Relaxed structures: Pnna GeAsSe(001) on R-3m BaTiF6(10-10)

2 cells of GeAsSe(001) on 2 of BaTiF6(10-10), with [010] along [1-213]; the film is strained by +2.0% and −0.4% in the plane and −0.7% along its normal. The learned potential PET-MAD placed the film on the substrate, for up to three pairs of terminations. DFT then relaxed up to 6 Å on each side of the interface, with the rest of the substrate held and the rest of the film rigid, and the same atoms of each slab alone.

The interface (32 As, 18 Ba, 108 F, 32 Ge, 32 Se and 18 Ti atoms), relaxed in r2SCAN+rVV10:
240
Lattice="7.1765 7.3458 0 -7.1765 7.3458 0 0 0 56" pbc="T T F"
F -2.459 7.348 6.531
F 4.718 7.348 6.531
F -0.011 1.252 7.187
F 0.005 6.113 7.188
F -0.011 8.598 7.187
F 0.005 13.459 7.188
Ti -1.173 7.349 7.857
Ti 6.004 7.349 7.857
Ba -4.789 7.35 8.14
Ba 2.388 7.35 8.14
F -0.037 3.68 8.698
F -2.293 6.009 8.675
F 4.883 6.009 8.675
F -2.301 8.683 8.674
F 4.875 8.683 8.674
F -0.037 11.026 8.698
F 2.309 2.408 9.227
F 2.312 4.944 9.23
F 2.309 9.754 9.227
F 2.312 12.29 9.23
F -0.12 7.351 9.454
F 7.057 7.351 9.454
Ba -2.376 3.675 10.11
Ti 1.176 3.676 10.051
Ba -2.376 11.021 10.11
Ti 1.176 11.022 10.051
F -4.733 7.347 10.775
F 2.444 7.347 10.775
F 0.134 2.379 10.89
F 0.132 4.972 10.89
F 0.134 9.725 10.89
F 0.132 12.318 10.89
F 2.383 3.676 11.506
F -2.479 6.062 11.499
F 4.697 6.062 11.499
F -2.48 8.631 11.499
F 4.696 8.631 11.499
F 2.383 11.022 11.506
Ba -0.015 7.348 12.192
Ba 7.161 7.348 12.192
Ti -3.591 7.346 12.273
Ti 3.585 7.346 12.273
F -2.327 3.673 12.882
F -2.327 11.019 12.882
F -4.719 6.052 13.002
F 2.457 6.052 13.002
F -4.719 8.639 13.002
F 2.457 8.639 13.002
F -0.065 2.379 13.629
F -0.065 4.967 13.629
F -0.065 9.725 13.629
F -0.065 12.312 13.629
F -2.457 7.346 13.749
F 4.719 7.346 13.749
Ti -1.196 3.673 14.376
Ba 2.392 3.673 14.376
Ti -1.196 11.019 14.376
Ba 2.392 11.019 14.376
F -7.112 7.346 15.002
F 0.065 7.346 15.002
F -2.327 4.967 15.123
F 4.849 4.967 15.123
F -2.327 9.725 15.123
F 4.849 9.725 15.123
F -4.849 6.052 15.749
F 2.327 6.052 15.749
F -4.849 8.639 15.749
F 2.327 8.639 15.749
F -0.065 3.673 15.87
F -0.065 11.019 15.87
Ti -5.981 7.346 16.496
Ba -2.392 7.346 16.496
Ti 1.196 7.346 16.496
Ba 4.784 7.346 16.496
F 2.457 3.673 17.123
F 2.457 11.019 17.123
F 0.065 1.294 17.243
F 0.065 6.052 17.243
F 0.065 8.639 17.243
F 0.065 13.398 17.243
F -2.457 4.967 17.87
F 4.719 4.967 17.87
F -2.457 9.725 17.87
F 4.719 9.725 17.87
F -4.849 7.346 17.99
F 2.327 7.346 17.99
Ti -3.588 3.673 18.617
Ba 0 3.673 18.617
Ti 3.588 3.673 18.617
Ba 0 11.019 18.617
F -2.327 7.346 19.244
F 4.849 7.346 19.244
F -4.719 4.967 19.364
F 2.457 4.967 19.364
F -4.719 9.725 19.364
F 2.457 9.725 19.364
F -0.065 1.294 19.99
F -0.065 6.052 19.99
F -0.065 8.639 19.99
F -0.065 13.398 19.99
F -2.457 3.673 20.111
F -2.457 11.019 20.111
Ti -1.195 7.346 20.722
Ti 5.981 7.346 20.721
Ba -4.779 7.346 20.765
Ba 2.397 7.346 20.754
F 0.024 3.68 21.498
F -2.316 6.057 21.479
F 4.861 6.055 21.472
F -2.317 8.635 21.477
F 4.862 8.636 21.474
F 0.025 11.012 21.5
F 2.267 2.377 22.102
F 2.273 4.974 22.101
F 2.274 9.72 22.103
F 2.267 12.318 22.106
F -0.073 7.347 22.232
F 7.112 7.344 22.227
Ba -2.386 3.684 22.84
Ba -2.389 11.009 22.835
Ti 1.239 3.678 22.954
Ti 1.239 11.014 22.956
F -4.634 7.348 23.473
F 2.5 7.347 23.465
F 0.104 2.406 23.775
F 0.113 4.955 23.78
F 0.113 9.739 23.783
F 0.104 12.284 23.781
F 4.689 6.004 24.228
F 4.688 8.69 24.235
F 2.478 3.676 24.291
F -2.471 6.008 24.291
F -2.472 8.688 24.283
F 2.476 11.016 24.295
Ba -7.143 7.345 24.877
Ba 0.004 7.348 24.902
Ti 3.577 7.345 25.012
Ti -3.604 7.35 25.07
F -4.795 6.104 25.726
F 2.422 6.104 25.733
F -4.795 8.594 25.725
F 2.418 8.583 25.737
F 4.889 7.34 26.352
F -2.345 7.358 26.427
Se 0.012 1.436 28.415
Se -3.545 4.954 28.424
Se 0.021 5.931 28.431
Se -3.604 9.775 28.43
As 0.027 9.796 28.679
As -0.011 12.258 28.672
As 3.6 6.118 28.76
As 3.574 8.589 28.755
Ge 1.809 1.883 29.883
Ge -1.791 5.503 29.886
Ge 5.542 9.015 30.135
Ge -1.945 9.389 30.077
Ge 1.963 12.677 30.067
Ge 1.654 5.695 30.161
Ge 1.785 9.195 30.33
Ge -1.766 12.865 30.323
As -4.814 7.356 31.434
As -2.349 7.366 31.444
As -1.23 3.689 31.505
As 1.238 3.676 31.519
Se 5.972 7.319 31.761
Se 1.211 7.403 31.773
Se 2.232 11.019 31.77
Se -2.215 11.053 31.776
Se 3.111 5.56 34.331
Se -0.477 9.233 34.331
Se 4.06 9.15 34.328
Se 0.472 12.823 34.328
As 0.556 1.851 34.575
As -3.032 5.524 34.575
As -0.562 5.531 34.559
As -4.15 9.204 34.559
Ge 3.588 7.355 35.806
Ge 0 11.028 35.806
Ge -3.427 3.51 35.973
Ge 3.433 3.857 35.974
Ge -7.016 7.183 35.973
Ge -0.156 7.53 35.974
Ge 0.005 3.701 36.149
Ge -3.583 7.374 36.149
As 5.387 6.76 37.405
As 1.794 7.965 37.408
As 1.799 10.433 37.405
As -1.794 11.637 37.408
Se -1.75 3.189 37.633
Se 1.763 4.197 37.638
Se -5.338 6.862 37.633
Se -1.825 7.87 37.638
Se 0.042 1.351 40.22
Se -3.546 5.023 40.22
Se -0.031 6.031 40.231
Se -3.619 9.704 40.231
As 3.582 6.127 40.447
As -0.006 9.799 40.447
As 3.589 8.597 40.453
As 0.001 12.27 40.453
Ge 1.797 1.846 41.709
Ge -1.791 5.519 41.709
Ge -1.634 1.672 41.881
Ge -5.222 5.345 41.881
Ge 1.642 5.696 41.892
Ge -1.946 9.368 41.892
Ge 5.375 5.518 42.048
Ge 1.787 9.191 42.048
As -1.232 3.678 43.287
As 1.237 3.688 43.291
As -4.82 7.351 43.287
As -2.351 7.361 43.291
Se 5.85 7.312 43.524
Se 1.319 7.401 43.533
Se 2.262 10.985 43.524
Se -2.269 11.074 43.533
Se 3.079 5.565 46.087
Se -0.51 9.238 46.087
Se 4.097 9.154 46.09
Se 0.509 12.827 46.09
As 0.556 1.841 46.363
As -3.032 5.514 46.363
As -0.56 5.536 46.359
As -4.148 9.209 46.359
Ge 3.59 7.358 47.545
Ge 0.002 11.031 47.545
Ge -3.421 3.501 47.747
Ge 3.424 3.876 47.744
Ge -7.009 7.174 47.747
Ge -0.165 7.549 47.744
Ge -0.001 3.691 47.939
Ge -3.589 7.364 47.939
As 5.375 6.75 49.149
As 1.804 7.964 49.149
As 1.787 10.423 49.149
As -1.784 11.636 49.149
Se -1.76 3.219 49.427
Se 1.766 4.155 49.425
Se -5.349 6.892 49.427
Se -1.822 7.828 49.425

The strained slab of Pnna GeAsSe(001) alone (32 As, 32 Ge and 32 Se atoms), relaxed in r2SCAN+rVV10:
96
Lattice="7.1765 7.3458 0 -7.1765 7.3458 0 0 0 34.56" pbc="T T F"
Se 0.06 1.385 6.781
Se -3.53 5.06 6.782
Se -0.003 5.994 6.784
Se -3.592 9.667 6.783
As 3.624 6.132 7.06
As 3.608 8.591 7.06
As 0.036 9.804 7.059
As 0.018 12.263 7.059
Ge -1.769 5.53 8.27
Ge -5.356 9.202 8.269
Ge -1.599 1.668 8.46
Ge -5.191 5.34 8.461
Ge 1.655 5.714 8.464
Ge -1.933 9.386 8.464
Ge 1.822 9.2 8.663
Ge -1.766 12.872 8.662
As -1.211 3.681 9.845
As 1.262 3.7 9.849
As -4.801 7.353 9.845
As -2.329 7.374 9.85
Se 5.92 7.321 10.117
Se 1.312 7.405 10.119
Se 2.329 10.994 10.119
Se -2.276 11.079 10.118
Se 3.133 5.561 12.683
Se -0.455 9.234 12.683
Se 4.082 9.151 12.68
Se 0.493 12.824 12.68
As 0.578 1.851 12.927
As -3.011 5.524 12.927
As -0.54 5.532 12.911
As -4.128 9.205 12.911
Ge 3.61 7.356 14.158
Ge 0.022 11.029 14.158
Ge -3.406 3.511 14.325
Ge 3.454 3.858 14.326
Ge -6.994 7.184 14.325
Ge -0.134 7.531 14.326
Ge 0.027 3.702 14.501
Ge -3.561 7.375 14.501
As 5.408 6.761 15.756
As 1.816 7.965 15.76
As 1.82 10.434 15.756
As -1.772 11.638 15.76
Se -1.728 3.19 15.985
Se 1.785 4.198 15.99
Se -5.316 6.863 15.985
Se -1.804 7.871 15.99
Se 0.064 1.351 18.572
Se -3.525 5.024 18.572
Se -0.009 6.032 18.583
Se -3.597 9.705 18.583
As 3.604 6.127 18.799
As 3.611 8.598 18.805
As 0.016 9.8 18.799
As 0.022 12.271 18.805
Ge -1.77 5.52 20.061
Ge -5.358 9.193 20.061
Ge -1.612 1.673 20.233
Ge -5.2 5.346 20.233
Ge 1.664 5.697 20.244
Ge -1.925 9.369 20.244
Ge 1.809 9.191 20.4
Ge -1.78 12.864 20.4
As -1.211 3.679 21.638
As 1.259 3.689 21.643
As -4.799 7.352 21.638
As -2.33 7.361 21.643
Se 5.872 7.313 21.876
Se 1.34 7.402 21.885
Se 2.284 10.986 21.876
Se -2.248 11.075 21.885
Se 3.1 5.566 24.439
Se -0.488 9.239 24.439
Se 4.119 9.155 24.442
Se 0.531 12.828 24.442
As 0.578 1.842 24.715
As -3.01 5.515 24.715
As -0.538 5.537 24.711
As -4.127 9.21 24.711
Ge 3.611 7.359 25.896
Ge 0.023 11.032 25.896
Ge -3.399 3.502 26.099
Ge 3.445 3.877 26.096
Ge -6.987 7.175 26.099
Ge -0.143 7.549 26.096
Ge 0.021 3.692 26.291
Ge -3.567 7.365 26.291
As 5.397 6.751 27.501
As 1.826 7.965 27.501
As 1.809 10.424 27.501
As -1.762 11.637 27.501
Se -1.739 3.22 27.779
Se 1.788 4.156 27.777
Se -5.327 6.893 27.779
Se -1.801 7.829 27.777
